Relaxed point defects in NdBiOS2 (P4/nmm)

Each is one defect in a periodic cell, named by the atoms that it adds and removes. Nearby atoms may have rearranged, and its site needn't be the most stable one. Unless it was free, the lattice is the bulk crystal's, which may come from another functional.

One interstitial Bi atom (Bi17Nd16O16S32, charge +3), loosely relaxed in r2SCAN+rVV10:
81
Lattice="7.9734 7.9734 0 -7.9734 7.9734 0 0 0 13.9598" pbc="T T T"
Nd 0.825 0.983 0.591
Nd 0.971 4.982 1.131
Nd 4.953 8.966 1.111
Nd 0.97 12.952 1.128
Nd -2.994 4.975 1.155
Nd 4.98 4.988 1.154
Nd -3.001 8.967 1.158
Nd 0.988 8.968 1.183
S -0.977 6.954 2.618
S 3.032 6.956 2.593
S -0.975 10.985 2.617
S 3.032 10.983 2.592
S -0.832 2.9 2.704
S -0.831 15.048 2.692
S -4.877 6.988 2.876
S -4.861 10.973 2.891
Bi -6.531 8.998 3.421
Bi -0.861 6.988 5.102
Bi 3.038 7.006 5.079
Bi 3.038 10.937 5.079
Bi -0.861 10.956 5.102
Bi -0.987 3.056 5.278
Bi -0.975 14.895 5.261
S 1.055 8.974 5.413
S 5.073 8.975 5.408
S -2.891 4.937 5.466
S 1.079 4.971 5.463
Bi -4.729 6.831 5.547
S -2.884 13.019 5.473
S 1.08 12.979 5.46
S -2.932 8.977 5.565
Bi -4.715 11.121 5.572
S -6.817 8.981 5.937
S -0.939 6.982 8.434
S 3.046 6.962 8.409
S -0.939 10.959 8.433
S 3.046 10.979 8.407
S -0.926 2.977 8.49
S -4.901 6.973 8.507
S -4.898 10.97 8.51
S -0.926 14.966 8.493
Bi 4.905 8.97 8.741
Bi -2.998 4.957 8.798
Bi 0.972 5.031 8.779
Bi 4.979 5.007 8.801
Bi -2.936 8.969 8.83
Bi 0.986 8.97 8.806
Bi 0.971 12.905 8.776
Bi 0.947 0.996 8.936
S 4.902 8.968 11.23
S -3.032 5.002 11.288
S 0.976 5.016 11.268
S 4.94 4.956 11.29
S -2.992 8.967 11.318
S 0.969 8.968 11.294
S 0.976 12.915 11.265
S 0.976 0.994 11.381
Nd -1.103 3.081 12.559
Nd -4.952 6.932 12.647
Nd 6.866 6.878 12.552
Nd 3.018 3.026 12.651
Nd -1.01 6.994 12.711
Nd 2.954 6.972 12.7
Nd -1.012 10.939 12.711
Nd 2.956 10.962 12.701
O 6.804 8.965 13.651
O 0.939 14.857 13.736
O 0.94 3.069 13.751
O -3.008 3.01 13.906
O -4.99 4.995 13.939
O -1.03 4.988 13.909
O 2.982 4.965 13.94
O -3.011 6.971 13.943
O 0.981 6.974 13.929
O 4.963 6.951 13.903
O -4.981 8.964 13.855
O -1.007 8.967 13.947
O 2.974 8.967 13.914
O -3.013 10.963 13.945
O 0.981 10.961 13.927
O -1.032 12.946 13.907

One interstitial Bi atom (Bi17Nd16O16S32, charge +4, atomic moments summing to 0.7 μB), loosely relaxed in r2SCAN+rVV10:
81
Lattice="7.9734 7.9734 0 -7.9734 7.9734 0 0 0 13.9598" pbc="T T T"
O -4.98 8.92 0.007
Nd 0.893 0.894 1.006
Nd 0.94 4.961 1.041
Nd -2.873 8.863 0.988
Nd -2.928 12.935 1.048
Nd -2.955 4.916 1.116
Nd 0.968 8.936 1.11
Nd 5.02 8.939 1.112
Nd 0.97 12.89 1.121
S -0.988 6.932 2.55
S -0.865 2.947 2.593
S -1.144 10.908 2.612
S 2.996 10.875 2.56
S -0.99 14.907 2.556
S 2.994 6.625 2.827
S -4.957 7.137 2.817
S 2.984 4.552 3.133
Bi -4.925 9.617 3.649
Bi -1.061 7.02 5.036
Bi 2.996 10.885 5.047
Bi -0.915 15 5.043
Bi -0.969 2.992 5.09
Bi -1.019 10.99 5.111
S 1.011 12.947 5.348
S -3.05 4.912 5.373
S 0.989 8.869 5.378
S 4.918 8.893 5.39
S -6.834 9.072 5.394
Bi 2.995 7.078 5.505
S -3.116 9.069 5.47
Bi -4.973 6.696 5.55
S 0.677 5.034 5.696
S -2.699 13.045 5.696
Bi 2.987 3.699 5.995
S -5.016 6.906 8.428
S 2.951 10.927 8.375
S -1.004 2.943 8.466
S -1.061 6.963 8.474
S 2.956 6.951 8.452
S 6.976 6.979 8.479
S -1.049 10.917 8.462
S 2.957 2.998 8.625
Bi -2.993 4.904 8.767
Bi -7.015 8.926 8.814
Bi -2.955 8.927 8.829
Bi 1.006 8.965 8.771
Bi 4.979 8.961 8.775
Bi 1.003 12.875 8.772
Bi 0.894 5.009 8.878
Bi -2.89 12.985 8.871
S -3.02 4.93 11.252
S 1.001 4.947 11.344
S -6.955 8.92 11.283
S -3.007 8.925 11.298
S 1.024 8.936 11.253
S 4.957 8.932 11.259
S -2.989 12.921 11.342
S 1.028 12.903 11.255
Nd -1.011 2.952 12.606
Nd -0.977 6.912 12.584
Nd -0.975 10.931 12.608
Nd -1.008 14.888 12.592
Nd -4.982 6.91 12.678
Nd 2.995 6.949 12.682
Nd -4.98 10.918 12.696
Nd 2.992 10.913 12.699
O -1.029 4.932 13.824
O -2.966 6.896 13.84
O -0.956 8.92 13.79
O 6.949 8.92 13.798
O -0.957 12.908 13.834
O 0.987 2.93 13.886
O 2.993 4.944 13.899
O 0.985 6.959 13.87
O 5.003 6.958 13.876
O -2.972 10.907 13.887
O 0.985 10.917 13.891
O 5.001 10.915 13.885
O 2.992 12.921 13.947
O 0.982 14.874 13.851
O 2.994 8.914 13.957

One interstitial Bi atom (Bi17Nd16O16S32, charge +2, atomic moments summing to 0.7 μB), loosely relaxed in r2SCAN+rVV10:
81
Lattice="7.9734 7.9734 0 -7.9734 7.9734 0 0 0 13.9598" pbc="T T T"
Nd 0.852 0.986 0.607
Nd 0.976 4.98 1.138
Nd 4.965 8.967 1.12
Nd 0.976 12.956 1.137
Nd -2.991 4.98 1.159
Nd 4.983 4.984 1.158
Nd -2.999 8.968 1.157
Nd 0.99 8.969 1.187
S -0.979 6.953 2.612
S 3.032 6.957 2.592
S -0.979 10.987 2.611
S 3.032 10.983 2.591
S -0.84 2.896 2.682
S -0.836 15.053 2.676
S -4.898 7.005 2.839
S -4.881 10.957 2.849
Bi -6.571 8.999 3.481
Bi -0.903 6.987 5.111
Bi 3.024 7.004 5.088
Bi 3.024 10.938 5.088
Bi -0.905 10.957 5.11
Bi -0.984 3.022 5.275
Bi -0.978 14.924 5.264
S 1.049 8.974 5.42
S 5.058 8.973 5.422
S 1.041 12.941 5.45
S -2.875 4.926 5.477
S 1.041 5.005 5.455
Bi -4.76 6.838 5.535
S -2.874 13.022 5.484
S -2.991 8.973 5.554
Bi -4.752 11.108 5.556
S -6.779 8.969 6.014
S -0.93 6.988 8.441
S 3.062 6.967 8.419
S -0.931 10.953 8.441
S 3.062 10.974 8.417
S -0.912 2.981 8.495
S -4.891 6.959 8.514
S -4.89 10.981 8.518
S -0.912 14.959 8.498
Bi 4.916 8.97 8.733
Bi -2.992 4.957 8.782
Bi 0.972 5.028 8.761
Bi 4.984 5.009 8.784
Bi -2.946 8.969 8.8
Bi 0.985 8.97 8.793
Bi 0.973 12.91 8.757
Bi 0.963 0.996 8.935
S 4.906 8.968 11.23
S -3.025 4.998 11.285
S 0.979 5.017 11.26
S 4.946 4.963 11.286
S -2.989 8.968 11.302
S 0.974 8.968 11.292
S 0.98 12.916 11.256
S 0.971 0.994 11.392
Nd 3.023 3.03 12.646
Nd -1.094 3.076 12.569
Nd -4.947 6.93 12.642
Nd 6.877 6.884 12.564
Nd -1.005 6.992 12.712
Nd 2.961 6.974 12.706
Nd -1.005 10.943 12.711
Nd 2.962 10.961 12.705
O 6.82 8.966 13.668
O 0.95 14.859 13.741
O 0.951 3.07 13.752
O -4.966 8.966 13.838
O -3.004 3.009 13.908
O -4.986 4.994 13.937
O -1.024 4.988 13.91
O 2.987 4.968 13.937
O -3.007 6.97 13.935
O 0.984 6.974 13.929
O 4.968 6.953 13.906
O -1.004 8.968 13.943
O 2.978 8.968 13.918
O -3.007 10.966 13.935
O 0.984 10.962 13.927
O -1.025 12.948 13.908

O in place of one Nd atom (Bi16Nd15O17S32, charge -1), loosely relaxed in r2SCAN+rVV10:
80
Lattice="7.9734 7.9734 0 -7.9734 7.9734 0 0 0 13.9598" pbc="T T T"
O 2.924 4.925 0.027
O -2.951 6.939 0.029
O 5.038 7.04 0.026
O -1.003 8.97 0.033
O -2.976 10.987 0.01
O 0.994 10.968 0.033
O -1.025 12.938 0.012
O 3.026 12.915 0.031
O 0.995 6.964 0.067
O 3.001 8.969 0.067
O 0.52 1.472 0.447
Nd -2.974 4.966 1.22
Nd -3.06 8.963 1.217
Nd -2.99 12.954 1.234
Nd 1.001 13.024 1.216
Nd 0.965 4.956 1.277
Nd 0.981 8.983 1.256
Nd 5.009 8.999 1.274
S 3.013 3.054 2.629
S -4.916 6.901 2.629
S 6.907 6.947 2.629
S -1.001 10.962 2.649
S -1.076 3.063 2.67
S -0.965 6.956 2.654
S 2.973 6.987 2.654
S 3.005 10.922 2.653
Bi -1.003 2.979 5.129
Bi -4.993 6.966 5.091
Bi -4.994 10.949 5.094
Bi -1.019 10.965 5.142
Bi -0.999 14.942 5.095
Bi -1.01 6.956 5.156
Bi 2.991 6.958 5.16
Bi 2.991 10.954 5.155
S -2.954 8.956 5.448
S 1.028 12.932 5.446
S 1.029 4.981 5.508
S -6.953 8.963 5.47
S 1.036 8.955 5.497
S 5.012 8.959 5.511
S -2.959 4.977 5.583
S -2.956 12.941 5.569
S 2.951 2.992 8.542
S -5.023 6.964 8.523
S -1.035 6.966 8.508
S 2.948 6.968 8.523
S 6.931 6.97 8.544
S 2.949 10.945 8.508
S -1.035 10.952 8.492
S -1.047 2.989 8.613
Bi -2.972 4.99 8.794
Bi 1.046 4.965 8.836
Bi -6.932 8.95 8.803
Bi 5.03 8.947 8.838
Bi -2.945 8.954 8.797
Bi 1.037 8.953 8.845
Bi -2.951 12.942 8.84
Bi 1.032 12.932 8.797
S 0.993 1.001 11.294
S -3.031 5.023 11.315
S -2.932 8.971 11.29
S 0.997 12.897 11.288
S 1.013 4.99 11.351
S 1.026 8.942 11.354
S 4.978 8.953 11.354
S -2.986 12.954 11.35
Nd -1.108 3.1 12.531
Nd -4.929 10.887 12.733
Nd -0.923 14.892 12.731
Nd -5.003 6.994 12.787
Nd -0.993 6.994 12.785
Nd 2.993 6.97 12.825
Nd -0.992 10.957 12.78
Nd 2.97 10.958 12.785
O -4.809 8.976 13.804
O 0.987 14.769 13.799
O -0.843 1.149 13.9
O 0.843 2.835 13.904
O -0.955 4.942 13.919
O 5.022 10.921 13.918

O in place of one Nd atom (Bi16Nd15O17S32, charge -3), loosely relaxed in r2SCAN+rVV10:
80
Lattice="7.9734 7.9734 0 -7.9734 7.9734 0 0 0 13.9598" pbc="T T T"
O -4.961 4.966 0.09
O -1.021 4.973 0.079
O 3.011 4.999 0.092
O -2.953 6.94 0.091
O 0.978 6.954 0.084
O 4.936 6.968 0.101
O -1.008 8.969 0.051
O 2.958 8.968 0.093
O 6.795 8.965 0.074
O -2.954 10.995 0.091
O 0.978 10.984 0.083
O 4.936 10.967 0.105
O -1.023 12.964 0.074
Nd 0.987 4.865 1.233
Nd -3.058 8.968 1.247
Nd 0.985 13.074 1.226
Nd -2.985 4.968 1.301
Nd 4.99 4.996 1.299
Nd 0.971 8.969 1.268
Nd 5.001 8.967 1.321
S -1.046 3.026 2.712
S -4.942 6.936 2.654
S 6.93 6.937 2.712
S -0.98 6.979 2.707
S 2.947 6.98 2.721
S -4.941 11 2.653
S -0.979 10.955 2.705
S 2.946 10.956 2.719
Bi 2.994 2.996 5.102
Bi -4.981 6.965 5.1
Bi -1.012 2.993 5.162
Bi -1.002 6.969 5.186
Bi 2.977 6.976 5.201
Bi 6.962 6.968 5.159
Bi -1.001 10.964 5.185
Bi 2.977 10.958 5.199
S -6.912 8.964 5.443
S 1.042 4.984 5.514
S -2.942 8.965 5.485
S 5.02 8.965 5.541
S 1.041 12.949 5.512
S -2.942 4.982 5.593
S 1.042 8.965 5.564
S -2.939 12.952 5.594
S -4.966 6.973 8.423
S -4.964 10.956 8.418
S -0.994 6.956 8.535
S 2.991 6.981 8.526
Bi -6.832 8.964 8.535
S 2.989 10.944 8.525
S -0.994 10.968 8.531
S -0.988 2.985 8.622
S -0.986 14.945 8.627
Bi -2.91 8.964 8.826
Bi -2.904 4.948 8.888
Bi 1.062 4.977 8.867
Bi 1.055 8.964 8.907
Bi 5.047 8.964 8.93
Bi 1.06 12.945 8.866
Bi -2.903 12.978 8.889
S -6.522 8.964 11.098
S 1.025 5 11.338
S -2.988 8.966 11.305
S 1.028 12.931 11.335
O -0.152 1.007 11.431
S -2.973 4.963 11.376
S 0.962 8.965 11.394
S 4.778 8.967 11.384
S -2.976 12.967 11.376
Nd -1.006 6.939 12.846
Nd -4.976 6.983 12.844
Nd -4.979 10.951 12.85
Nd -1.007 10.997 12.844
Nd -0.993 2.87 12.861
Nd 2.98 6.966 12.861
Nd 6.977 7.094 12.853
Nd 2.981 10.969 12.862
O 1.006 3.11 13.826
O -4.793 8.966 13.845
O 1.004 14.821 13.811

O in place of one Nd atom (Bi16Nd15O17S32, charge -2, atomic moments summing to 0.7 μB), loosely relaxed in r2SCAN+rVV10:
80
Lattice="7.9734 7.9734 0 -7.9734 7.9734 0 0 0 13.9598" pbc="T T T"
O 6.797 8.969 0.032
O -1.023 4.966 0.084
O 3.018 4.992 0.091
O -2.95 6.933 0.108
O 0.983 6.946 0.082
O 4.939 6.956 0.114
O -1.008 8.964 0.058
O 2.969 8.962 0.096
O -2.96 10.99 0.093
O 0.984 10.974 0.088
O 4.942 10.97 0.11
O -1.024 12.948 0.097
O 3.017 12.921 0.116
Nd 0.992 4.857 1.232
Nd -3.063 8.963 1.248
Nd -2.981 4.959 1.324
Nd 4.986 4.988 1.319
Nd 0.975 8.96 1.276
Nd 5.015 8.963 1.318
Nd 0.989 13.053 1.256
S -4.963 10.972 2.637
S -1.025 3 2.699
S 6.943 6.948 2.701
S -4.959 6.953 2.664
S -0.991 6.973 2.71
S 2.953 6.968 2.72
S -0.993 10.948 2.71
S 2.956 10.954 2.728
Bi -1.046 3.019 5.137
Bi 3.02 3.028 5.078
Bi -4.953 6.935 5.107
Bi 6.929 6.942 5.14
Bi -1.006 6.97 5.184
Bi 2.968 6.972 5.199
Bi -1.009 10.963 5.186
Bi 2.968 10.959 5.206
S 1.047 4.978 5.506
S -6.909 8.974 5.467
S -2.939 8.968 5.498
S 5.034 8.968 5.529
S 1.047 12.956 5.516
S -2.94 4.986 5.592
S 1.042 8.968 5.562
S -2.939 12.952 5.581
Bi -6.862 9.036 8.31
S 2.957 2.997 8.405
S -5.038 7.029 8.491
S 2.949 6.995 8.536
S -1.024 10.993 8.549
S 2.946 10.967 8.547
S -1.032 6.97 8.555
S 6.956 7.005 8.631
S -1.02 2.987 8.652
Bi -2.901 8.989 8.834
Bi -2.912 4.977 8.887
Bi 1.066 5.012 8.859
Bi 1.066 8.982 8.917
Bi 5.026 8.976 8.914
Bi -2.894 13.008 8.886
Bi 1.06 12.964 8.872
S -6.471 8.82 11.012
S 1.032 4.969 11.334
S -2.991 8.979 11.316
S 1.023 12.951 11.348
O -0.003 0.978 11.448
S -2.976 4.971 11.375
S 0.977 8.964 11.402
S 4.84 8.961 11.38
S -2.967 12.973 11.372
Nd -4.958 10.968 12.845
Nd -1.006 2.902 12.863
Nd -4.962 6.945 12.872
Nd -1.003 6.94 12.852
Nd 2.988 6.966 12.861
Nd 6.979 7.05 12.889
Nd -0.999 10.987 12.851
Nd 2.986 10.96 12.866
O 1.01 3.113 13.795
O -4.804 8.967 13.818
O 1.014 14.808 13.836

O in place of one Bi atom (Bi15Nd16O17S32, charge +1), loosely relaxed in r2SCAN+rVV10:
80
Lattice="7.9734 7.9734 0 -7.9734 7.9734 0 0 0 13.9598" pbc="T T T"
O -1.017 5 0.027
O 2.982 4.984 0.011
O -3.005 6.974 0.007
O 0.987 6.972 -0.001
O 4.962 6.967 0.027
O -3.004 10.969 0.007
O 4.961 10.976 0.029
O -1.017 12.944 0.022
O 2.981 12.959 0.012
Nd 0.986 0.998 1.191
Nd 0.987 4.977 1.22
Nd -3.019 8.972 1.207
Nd 0.983 8.972 1.216
Nd 4.975 8.971 1.227
Nd 0.985 12.967 1.217
Nd -3.009 4.997 1.259
Nd 4.966 4.973 1.257
S 2.961 2.97 2.637
S -5.013 6.997 2.635
S -1.006 6.985 2.644
S 2.973 6.978 2.642
S -1.006 10.956 2.643
S 2.972 10.963 2.644
S -0.997 2.982 2.656
S 6.978 6.986 2.654
Bi 2.975 6.966 5.148
Bi -1.003 2.978 5.175
Bi 2.946 2.967 5.164
Bi -5.029 6.996 5.161
Bi -1.03 6.973 5.153
Bi 6.973 6.987 5.176
Bi -1.03 10.962 5.152
Bi 2.975 10.969 5.151
S -2.875 4.981 5.478
S 1.108 4.99 5.462
S -2.885 8.966 5.469
S 1.11 8.966 5.474
S 5.106 8.967 5.49
S 1.108 12.943 5.461
S -2.874 12.951 5.475
S -6.865 8.967 5.597
S -4.854 6.885 8.468
S 3.109 6.948 8.505
S -0.898 7.021 8.536
S -0.899 10.916 8.533
S -4.861 11.041 8.467
S 3.112 10.985 8.51
S -0.945 14.911 8.539
S -0.943 3.018 8.568
Bi -2.978 4.945 8.806
Bi 0.975 4.902 8.802
Bi 4.995 5.014 8.798
Bi -3.143 8.969 8.805
Bi 0.969 8.968 8.817
Bi 5.031 8.966 8.799
Bi 0.966 13.039 8.801
O 0.418 1.039 9.482
S 0.73 1.021 10.992
S 0.981 4.934 11.317
S -3.003 4.999 11.322
S -3.08 8.969 11.317
S 1.002 8.97 11.324
S 5.054 8.97 11.31
S -3.001 12.943 11.317
S 0.981 13.009 11.316
Nd 3.008 3.027 12.744
Nd -4.964 6.942 12.744
Nd -1.011 6.982 12.75
Nd -1.011 10.962 12.748
Nd -1.053 3.034 12.773
Nd 6.921 6.938 12.768
Nd 2.978 6.974 12.755
Nd 2.977 10.969 12.755
O 0.981 2.98 13.904
O -5.018 8.972 13.884
O 6.965 8.972 13.923
O 0.98 14.965 13.9
O -1.015 8.971 13.957
O 2.983 8.972 13.956
O 0.987 10.971 13.958

O in place of one Bi atom (Bi15Nd16O17S32, charge -1, atomic moments summing to 1.4 μB), loosely relaxed in r2SCAN+rVV10:
80
Lattice="7.9734 7.9734 0 -7.9734 7.9734 0 0 0 13.9598" pbc="T T T"
O -1.006 4.997 0.025
O 2.997 4.996 0.027
O -2.98 6.968 0.025
O 4.97 6.966 0.023
O -2.981 10.969 0.025
O 4.971 10.971 0.023
O -1.008 12.94 0.024
O 2.998 12.94 0.025
Nd 0.994 0.993 1.208
Nd 0.995 4.977 1.221
Nd -3 8.968 1.22
Nd 0.996 8.969 1.194
Nd 4.99 8.968 1.214
Nd 0.995 12.961 1.217
Nd -2.991 4.982 1.266
Nd 4.981 4.981 1.267
S -1 2.983 2.636
S 2.979 2.985 2.635
S -4.995 6.976 2.634
S -0.995 6.987 2.645
S 2.975 6.988 2.645
S 6.975 6.979 2.635
S 2.975 10.949 2.644
S -0.995 10.951 2.645
Bi -1.014 2.976 5.18
Bi 2.93 2.969 5.18
Bi -5.043 6.996 5.178
Bi -1.04 6.974 5.171
Bi 2.957 6.976 5.17
Bi 6.959 6.989 5.179
Bi -1.039 10.964 5.17
Bi 2.956 10.961 5.168
S -2.941 4.982 5.399
S 1.042 4.987 5.419
S -6.934 8.969 5.429
S -2.949 8.969 5.417
S 5.034 8.969 5.423
S -2.939 12.956 5.399
S 1.043 12.951 5.422
S 1.05 8.968 5.451
S -1.033 3.026 8.406
S 3 3.054 8.387
S -4.982 6.927 8.395
S 6.949 6.955 8.409
S -1.056 7 8.484
S 2.958 6.992 8.489
S -1.051 10.943 8.483
S 2.954 10.95 8.488
Bi -2.976 4.995 8.749
Bi -2.973 12.96 8.748
Bi 1.028 4.857 8.767
Bi -3.109 8.974 8.768
Bi 1.023 8.975 8.79
Bi 5.159 8.975 8.765
Bi 1.026 13.088 8.766
O -6.898 9.027 9.693
S -6.989 8.953 11.201
S 1.004 4.89 11.308
S -2.988 4.988 11.313
S -3.091 8.971 11.309
S 1 8.971 11.323
S 5.092 8.972 11.306
S -2.99 12.952 11.313
S 1.004 13.045 11.307
Nd -1.003 6.972 12.735
Nd 2.992 6.97 12.733
Nd -1.004 10.964 12.734
Nd 2.993 10.966 12.733
Nd -1.046 3.042 12.766
Nd 3.035 3.039 12.77
Nd -4.935 6.923 12.767
Nd -1.05 14.893 12.764
O -0.983 0.994 13.906
O 0.993 2.981 13.919
O -6.98 6.984 13.91
O 0.995 6.968 13.945
O -4.998 8.968 13.913
O -1.008 8.969 13.946
O 2.999 8.969 13.944
O 0.995 10.97 13.943

O in place of one Bi atom (Bi15Nd16O17S32, charge -3), loosely relaxed in r2SCAN+rVV10:
80
Lattice="7.9734 7.9734 0 -7.9734 7.9734 0 0 0 13.9598" pbc="T T T"
O -0.993 4.991 0.011
O 2.987 4.988 0.008
O -6.975 6.978 0.048
O -2.992 6.981 0.002
O 4.981 6.979 0.01
O -4.998 8.97 0.03
O -2.992 10.959 0.003
O 4.981 10.961 0.01
O -0.993 12.949 0.01
O 2.987 12.953 0.007
O -0.992 0.996 0.061
O 0.999 2.989 0.053
Nd -2.99 4.984 1.214
Nd 0.997 4.988 1.226
Nd -2.995 8.97 1.214
Nd 0.997 8.97 1.191
Nd 4.982 8.97 1.227
Nd -2.99 12.956 1.215
Nd 0.997 12.953 1.224
Nd 0.998 0.996 1.269
S -1.011 3.016 2.662
S -4.965 6.961 2.668
S -0.987 6.99 2.659
S 2.987 6.986 2.661
S -4.963 10.978 2.668
S -0.985 10.951 2.659
S 2.987 10.954 2.66
S -1.009 14.925 2.662
Bi -0.995 2.986 5.206
Bi 2.965 2.98 5.213
Bi -5.01 6.988 5.213
Bi -1.012 6.972 5.192
Bi 3 6.97 5.194
Bi 6.979 6.982 5.206
Bi -1.012 10.968 5.191
Bi 2.999 10.97 5.193
S 0.986 0.998 5.354
S -2.989 5.001 5.436
S 0.995 4.993 5.445
S -2.999 8.969 5.442
S 1.017 8.969 5.449
S 4.984 8.971 5.445
S -2.985 12.941 5.438
S 0.993 12.948 5.446
S -1.034 3.101 8.344
S 2.986 3.004 8.396
S -4.996 6.968 8.402
S -1.025 14.847 8.355
S -1.008 7.004 8.459
S 3.015 7.003 8.467
S -1.007 10.934 8.458
S 3.014 10.936 8.467
Bi -3.001 5.007 8.736
Bi -2.996 12.937 8.737
Bi 1.01 4.825 8.802
Bi -3.161 8.97 8.799
Bi 1.025 8.968 8.791
Bi 5.282 8.971 8.822
Bi 1.01 13.107 8.8
O 0.766 1.026 9.805
S -2.989 4.982 11.309
S 0.994 4.952 11.33
S 4.983 4.983 11.309
S -3.032 8.97 11.324
S 1.005 8.969 11.322
S 5.055 8.971 11.335
S 0.996 12.983 11.329
S 0.944 1 11.373
Nd -0.972 2.969 12.749
Nd 2.963 2.975 12.739
Nd -5.01 6.991 12.736
Nd -1.007 6.967 12.734
Nd 3.002 6.966 12.736
Nd -1.008 10.973 12.733
Nd 3.003 10.974 12.735
Nd -0.973 14.97 12.748
O 0.998 6.976 13.948
O -1.001 8.97 13.949
O 2.996 8.97 13.948
O 0.998 10.964 13.948

O in place of one Bi atom (Bi15Nd16O17S32, charge -2, atomic moments summing to 0.7 μB), loosely relaxed in r2SCAN+rVV10:
80
Lattice="7.9734 7.9734 0 -7.9734 7.9734 0 0 0 13.9598" pbc="T T T"
O -4.981 4.979 0.006
O -0.998 4.98 0.001
O 2.993 4.982 0.007
O -2.972 6.975 0.014
O 4.969 6.972 0.009
O -4.973 8.967 0.036
O 6.973 8.966 0.005
O -2.975 10.963 0.016
O 4.971 10.963 0.006
O -1.001 12.956 0.003
Nd 0.994 0.993 1.236
Nd -2.988 4.98 1.226
Nd 0.994 4.971 1.204
Nd 4.983 4.982 1.232
Nd -2.98 8.967 1.23
Nd 0.997 8.969 1.186
Nd 4.979 8.97 1.215
Nd 0.997 12.967 1.2
S -1.009 2.997 2.645
S 2.994 3.005 2.64
S -4.982 6.958 2.644
S -0.988 6.979 2.648
S 2.976 6.983 2.645
S 6.966 6.966 2.647
S -0.987 10.958 2.648
S 2.976 10.953 2.643
Bi -1.011 2.977 5.191
Bi 2.939 2.976 5.185
Bi -5.036 6.99 5.188
Bi -1.036 6.973 5.177
Bi 2.96 6.976 5.171
Bi 6.965 6.989 5.192
Bi -1.035 10.964 5.175
Bi 2.96 10.961 5.168
S -2.958 4.982 5.407
S 1.026 4.987 5.42
S -6.949 8.971 5.353
S -2.964 8.967 5.413
S 1.033 8.965 5.443
S 5.017 8.967 5.421
S 1.028 12.946 5.423
S -2.95 12.956 5.406
S 3.016 3.089 8.341
S -1.03 3.025 8.395
S -4.988 6.906 8.367
S -1.002 14.941 8.414
S -1.06 7.008 8.462
S 2.97 7 8.468
S -1.057 10.926 8.462
S 2.967 10.934 8.466
Bi -2.986 4.983 8.738
Bi 5.003 5.001 8.738
Bi 1.003 4.831 8.779
Bi -3.185 8.973 8.788
Bi 0.994 8.967 8.784
Bi 5.154 8.973 8.785
Bi 1.003 13.102 8.781
O -6.767 9.096 9.796
S 1.004 4.901 11.313
S -2.99 4.986 11.304
S -6.95 8.939 11.332
S -3.045 8.973 11.319
S 0.992 8.968 11.315
S 5.016 8.97 11.316
S -2.995 12.949 11.304
S 1.001 13.023 11.313
Nd -1.021 2.988 12.739
Nd -1.002 6.965 12.727
Nd 2.992 6.965 12.726
Nd 6.943 6.966 12.743
Nd -1.003 10.97 12.728
Nd 2.994 10.972 12.725
Nd -4.956 6.977 12.752
Nd -4.956 10.959 12.763
O 0.993 2.967 13.943
O -6.982 6.998 13.934
O 0.996 6.966 13.941
O -0.998 8.969 13.942
O 2.991 8.968 13.94
O 0.995 10.97 13.941

S in place of one Nd atom (Bi16Nd15O16S33, charge +1), loosely relaxed in r2SCAN+rVV10:
80
Lattice="7.9734 7.9734 0 -7.9734 7.9734 0 0 0 13.9598" pbc="T T T"
O -5.237 8.972 0.01
O 0.992 6.959 0.075
O -1.007 8.97 0.059
O 2.997 8.97 0.053
O 0.992 10.981 0.074
S -6.95 8.971 0.499
Nd -2.998 4.986 1.205
Nd 4.976 4.981 1.204
Nd 5.032 8.97 1.246
Nd 0.991 4.966 1.287
Nd -3.026 8.971 1.265
Nd 0.997 8.97 1.284
Nd 0.991 12.972 1.289
S -1.076 3.07 2.62
S 3.041 3.065 2.614
S -4.933 6.903 2.614
S 6.899 6.898 2.619
S -1.016 6.973 2.636
S 2.981 6.969 2.635
S -1.016 10.966 2.636
S 2.981 10.97 2.636
Bi -1.027 2.99 5.097
Bi 2.948 2.99 5.093
Bi -5.026 6.976 5.092
Bi 6.947 6.976 5.097
Bi -1.04 6.968 5.155
Bi 2.96 6.97 5.154
Bi -1.04 10.972 5.155
Bi 2.96 10.97 5.155
S -6.933 8.971 5.414
S 1.046 4.992 5.477
S -2.935 8.97 5.47
S 1.055 8.971 5.473
S 5.029 8.97 5.472
S 1.046 12.948 5.477
S -2.938 4.992 5.569
S -2.939 12.95 5.569
S 2.921 3.005 8.529
S -5.053 6.963 8.53
S -1.078 6.984 8.536
S 2.906 6.974 8.544
S -1.078 10.956 8.537
S 2.905 10.966 8.543
S -1.081 2.99 8.554
S 6.893 6.977 8.555
Bi -6.927 8.972 8.695
Bi -2.943 4.985 8.796
Bi 1.049 4.973 8.828
Bi -2.945 8.971 8.812
Bi 1.048 8.97 8.835
Bi 5.037 8.97 8.814
Bi -2.943 12.954 8.796
Bi 1.05 12.968 8.829
S -6.965 8.971 11.197
S -2.989 4.989 11.336
S -2.97 8.97 11.348
S 4.967 8.97 11.347
S -2.988 12.953 11.336
S 1 4.963 11.359
S 0.998 8.97 11.364
S 1.001 12.979 11.359
Nd -1.065 2.997 12.636
Nd -4.926 6.958 12.624
Nd 6.909 6.971 12.637
Nd -4.925 10.983 12.623
Nd -0.974 6.986 12.788
Nd 2.957 6.986 12.785
Nd -0.973 10.955 12.788
Nd 2.956 10.955 12.785
O 0.991 2.562 13.829
O -6.983 7.408 13.827
O -0.935 4.915 13.949
O 2.916 4.91 13.944
O -5.059 5.058 13.945
O -3.023 7.017 13.94
O 4.995 7 13.94
O -3.022 10.925 13.94
O 4.995 10.941 13.94
O -0.934 13.026 13.948
O -0.801 0.998 13.956
